Relaxed structures from a DFT study of F on O's site in amorphous In-Zn oxide (In:Zn = 5:1)

They can include metastable forms and reference structures, such as a clean host or a free molecule. Learned potentials proposed many of the starting structures, and made any amorphous part.

A periodic cell (FIn60O101Zn12, charge +1), relaxed in r2SCAN:
174
Lattice="13.2354 0 0 0 13.2354 0 0 0 13.2354" pbc="T T T"
O 10.922 2.976 0.107
O 3.384 4.294 0.152
In 6.757 6.21 0.39
Zn 13.229 6.325 0.353
O 0.73 11.674 0.464
O 8.289 1.893 0.634
In 7.617 13.119 0.596
In 12.862 3.031 0.817
O 4.787 6.899 0.837
O 9.029 8.524 0.813
O 11.277 10.46 0.872
O 5.572 12.953 1.046
O 6.617 4.109 1.103
In 4.062 8.919 1.111
O 11.206 6.218 1.168
O 0.155 1.006 1.272
O 1.628 6.327 1.277
In 11.129 8.43 1.28
Zn 4.822 3.566 1.432
O 3.511 2.068 1.498
In 12.097 12.335 1.477
O 3.945 10.955 1.642
O 1.698 9.385 1.713
O 6.291 9.371 1.763
Zn 2.412 4.71 1.924
In 1.91 11.405 2.202
O 10.515 0.048 2.383
In 7.794 2.973 2.45
O 0.961 3.573 2.392
O 7.801 12.064 2.41
O 7.001 6.644 2.519
In 8.078 8.476 2.621
In 4.509 0.727 2.768
In 1.629 1.606 2.83
O 11.5 3.565 2.776
In 1.357 7.62 2.844
O 4.114 4.706 2.892
In 5.926 11.162 2.861
In 10.513 5.5 2.986
O 12.415 8.114 3.016
In 4.982 6.539 3.078
O 2.627 13.051 3.082
O 3.526 8 3.171
O -0.001 11.769 3.267
O 5.922 2.311 3.397
O 8.744 4.533 3.438
In 10.819 1.739 3.549
O 9.525 7.312 3.74
O 8.718 1.695 3.833
In 9.376 12.182 3.818
O 13.043 1.662 4.045
O 10.51 10.448 4
In 12.569 9.963 4.162
O 3.133 2.092 4.347
In 13.015 3.847 4.318
O 0.993 5.819 4.318
O 7.779 9.663 4.274
O 5.455 12.796 4.291
Zn 4.437 3.489 4.415
O 5.015 10.098 4.533
In 7.915 6.047 4.606
O 1.16 8.758 4.673
In 7.002 0.979 4.812
O 11.466 5.384 4.885
O 5.923 6.689 5.032
In 3.175 9.153 4.973
O 10.822 0.218 5.14
In 12.894 13.081 5.084
In 12.702 7.06 5.183
In 9.609 9.085 5.329
O 8.106 12.571 5.478
In 6.351 8.735 5.582
O 3.852 4.756 5.751
O 11.652 8.686 5.839
O 13.074 11.125 5.931
Zn 5.041 11.531 5.946
Zn 2.334 1.946 6.063
O 8.25 7.717 6.136
O 11.26 2.963 6.187
O 0.909 3.462 6.178
In 1.894 5.333 6.214
O 1.283 0.363 6.298
O 6.428 2.317 6.341
Zn 10.193 4.558 6.287
O 8.194 4.931 6.404
O 4.086 8.067 6.52
O 3.19 10.677 6.525
In 10.23 1.222 6.906
In 4.84 6.114 6.963
O 0.277 6.469 7.038
O 6.562 10.118 7.052
In 1.575 11.788 7.144
O 9.824 10.315 7.263
In 11.975 10.053 7.431
In 7.975 11.661 7.368
O 5.593 12.534 7.559
In 5.276 1.299 7.687
O 3.351 1.981 7.803
In 12.827 2.817 7.752
O 12.098 0.854 7.866
In 7.248 3.626 7.851
O 10.317 5.742 7.901
In 8.366 6.653 7.892
Zn 3.673 9.294 7.961
O 9.027 0.055 8.117
O 2.867 5.701 8.073
O 9.214 2.833 8.208
O 6.197 7.148 8.246
O 5.304 4.484 8.492
In 12.137 6.409 8.579
O 0.031 11.284 8.557
Zn 6.682 9.167 8.828
O 11.547 8.54 8.901
O 2.788 12.277 8.964
In 3.316 3.822 9.088
O 1.233 2.813 9.19
Zn 4.772 11.794 9.222
O 6.588 1.89 9.262
O 12.139 4.201 9.287
O 7.917 5.143 9.36
O 8.4 8.092 9.444
O 2.325 9.003 9.393
In 9.673 9.775 9.399
O 4.93 9.866 9.361
O 7.793 10.853 9.428
In 2.216 0.972 9.607
In 9.954 4.312 9.619
In 2.167 6.903 9.633
In 11.892 12.986 9.641
In 8.686 1.35 9.726
In 5.983 5.941 10.014
In 1.406 10.979 10.144
O 0.166 6.747 10.216
O 10.672 11.419 10.229
O 10.736 1.304 10.387
O 3.715 2.207 10.511
O 0.601 13.121 10.541
O 4.191 7.023 10.586
Zn 5.475 1.241 10.74
O 2.358 5.003 10.742
In 0.454 4.036 10.848
O 10.567 6.018 10.902
Zn 7.41 11.978 10.918
O 5.448 12.554 10.933
In 12.168 8.309 10.979
O 8.971 3.11 11.146
In 3.968 9.134 11.079
O 13.178 10.082 11.296
In 8.92 7.24 11.395
O 10.184 8.982 11.458
O 8.126 0.448 11.595
O 2.714 10.764 11.776
O 5.928 5.044 11.863
O 7.033 7.732 12.08
O 0.976 2.445 12.267
In 10.464 11.043 12.288
O 2.898 0.298 12.401
In 10.055 1.387 12.386
In 7.399 3.537 12.42
F 5.653 2.189 12.452
In 3.544 6.113 12.463
In 0.777 0.247 12.602
In 3.135 2.369 12.617
O 12.797 4.744 12.62
O 2.787 8.167 12.625
O 5.219 10.004 12.556
O 8.257 11.286 12.652
In 10.621 4.943 12.773
O 8.598 5.472 12.817
In 4.277 11.977 12.811
O 11.355 12.962 12.753
O 12.707 8.081 13.044
In 1.085 9.608 12.965
In 7.226 9.544 13.099

A periodic cell (FIn60O101Zn12, charge +1), relaxed in HSE06:
174
Lattice="13.2354 0 0 0 13.2354 0 0 0 13.2354" pbc="T T T"
O 10.92 2.986 0.094
O 3.386 4.318 0.125
In 6.785 6.225 0.403
Zn 13.225 6.321 0.353
O 0.726 11.673 0.449
O 8.281 1.874 0.643
In 7.611 13.113 0.605
In 12.855 3.011 0.793
O 4.813 6.91 0.833
O 9.057 8.564 0.863
O 11.293 10.453 0.854
O 5.575 12.944 1.04
O 6.629 4.116 1.087
In 4.074 8.918 1.104
O 0.152 1 1.242
O 11.194 6.212 1.187
O 1.592 6.34 1.322
In 11.149 8.433 1.278
Zn 4.825 3.601 1.422
O 3.52 2.103 1.487
In 12.091 12.33 1.456
O 3.946 10.944 1.635
O 1.7 9.394 1.7
O 6.304 9.386 1.781
Zn 2.4 4.717 1.897
In 1.909 11.409 2.177
In 7.782 2.97 2.444
O 0.944 3.564 2.361
O 7.8 12.061 2.412
O 10.558 0.012 2.457
O 6.998 6.66 2.515
In 8.086 8.47 2.641
In 4.511 0.745 2.737
In 1.622 1.614 2.816
O 11.479 3.544 2.805
O 4.112 4.737 2.875
In 1.359 7.648 2.852
In 5.915 11.176 2.853
In 10.495 5.477 2.993
O 12.419 8.134 3.02
O 2.631 13.071 3.003
In 4.99 6.557 3.076
O 3.539 8.012 3.163
O 0.009 11.75 3.252
O 5.919 2.308 3.383
O 8.71 4.545 3.418
In 10.806 1.726 3.574
O 8.708 1.7 3.819
O 9.515 7.287 3.763
In 9.372 12.157 3.827
O 13.05 1.661 4.034
O 10.516 10.445 4.04
In 12.572 9.96 4.169
O 3.103 2.099 4.337
In 13.017 3.843 4.301
O 0.972 5.808 4.336
O 7.809 9.638 4.293
O 5.451 12.811 4.256
Zn 4.383 3.508 4.391
O 5.031 10.104 4.541
In 7.915 6.045 4.619
O 1.185 8.768 4.662
In 7.005 0.976 4.797
O 11.461 5.37 4.877
O 5.936 6.71 5.025
In 3.197 9.149 4.972
In 12.89 13.064 5.04
O 10.836 0.242 5.18
In 12.69 7.041 5.182
In 9.626 9.059 5.339
O 8.098 12.561 5.464
In 6.374 8.747 5.588
O 3.83 4.796 5.733
O 11.667 8.672 5.843
O 13.053 11.124 5.924
Zn 5.034 11.544 5.934
Zn 2.298 1.932 6.055
O 0.888 3.46 6.18
In 1.871 5.324 6.223
O 8.261 7.714 6.157
O 1.269 0.329 6.258
O 6.447 2.294 6.341
O 11.259 2.962 6.251
Zn 10.204 4.565 6.309
O 8.199 4.929 6.406
O 4.097 8.073 6.517
O 3.173 10.67 6.519
In 4.826 6.124 6.949
In 10.27 1.216 6.957
O 0.247 6.446 7.036
O 6.593 10.128 7.052
In 1.559 11.777 7.128
O 9.843 10.308 7.276
In 11.982 10.046 7.431
In 8.016 11.652 7.355
O 5.547 12.549 7.544
In 5.269 1.308 7.672
O 3.348 1.986 7.79
In 12.821 2.834 7.774
In 7.254 3.615 7.837
O 12.113 0.873 7.948
O 10.314 5.743 7.931
In 8.361 6.646 7.899
Zn 3.673 9.294 7.959
O 9.014 0.068 8.112
O 2.854 5.699 8.068
O 9.205 2.831 8.236
O 6.193 7.128 8.234
O 5.289 4.471 8.472
O 0.063 11.245 8.544
In 12.133 6.41 8.59
Zn 6.694 9.182 8.824
O 11.546 8.544 8.905
O 2.762 12.291 8.954
In 3.303 3.814 9.076
O 6.57 1.883 9.244
O 1.229 2.81 9.189
Zn 4.754 11.796 9.207
O 12.142 4.202 9.312
O 7.899 5.131 9.343
O 8.403 8.09 9.444
O 2.347 8.982 9.403
In 9.685 9.772 9.405
O 4.935 9.867 9.363
O 7.825 10.859 9.421
In 2.198 0.977 9.585
In 9.942 4.308 9.629
In 2.168 6.894 9.637
In 8.664 1.347 9.731
In 11.885 12.999 9.704
In 5.967 5.911 9.975
In 1.424 10.973 10.133
O 0.165 6.774 10.203
O 10.713 11.392 10.253
O 10.694 1.286 10.418
O 3.691 2.193 10.503
O 4.2 7.021 10.572
O 0.606 13.12 10.567
Zn 5.472 1.237 10.738
O 2.356 4.998 10.716
In 0.465 4.032 10.854
O 10.54 5.99 10.914
Zn 7.388 11.972 10.915
O 5.432 12.547 10.923
In 12.179 8.334 10.974
O 8.943 3.112 11.147
In 3.975 9.134 11.075
O 0.003 10.054 11.287
In 8.926 7.242 11.382
O 10.19 8.972 11.455
O 8.089 0.449 11.585
O 2.732 10.765 11.764
O 5.933 5.09 11.853
O 7.085 7.751 12.13
O 0.996 2.444 12.263
In 10.416 11.041 12.308
O 2.944 0.307 12.448
In 10.01 1.403 12.4
F 5.654 2.235 12.419
In 7.395 3.573 12.412
In 3.629 6.117 12.439
In 0.856 0.242 12.617
In 3.143 2.385 12.61
O 12.799 4.734 12.618
O 2.82 8.16 12.629
O 5.227 9.992 12.559
O 8.233 11.285 12.656
In 10.624 4.952 12.787
O 8.603 5.474 12.821
In 4.293 11.961 12.806
O 11.225 12.953 12.804
O 12.707 8.078 13.035
In 1.107 9.592 12.959
In 7.231 9.549 13.134
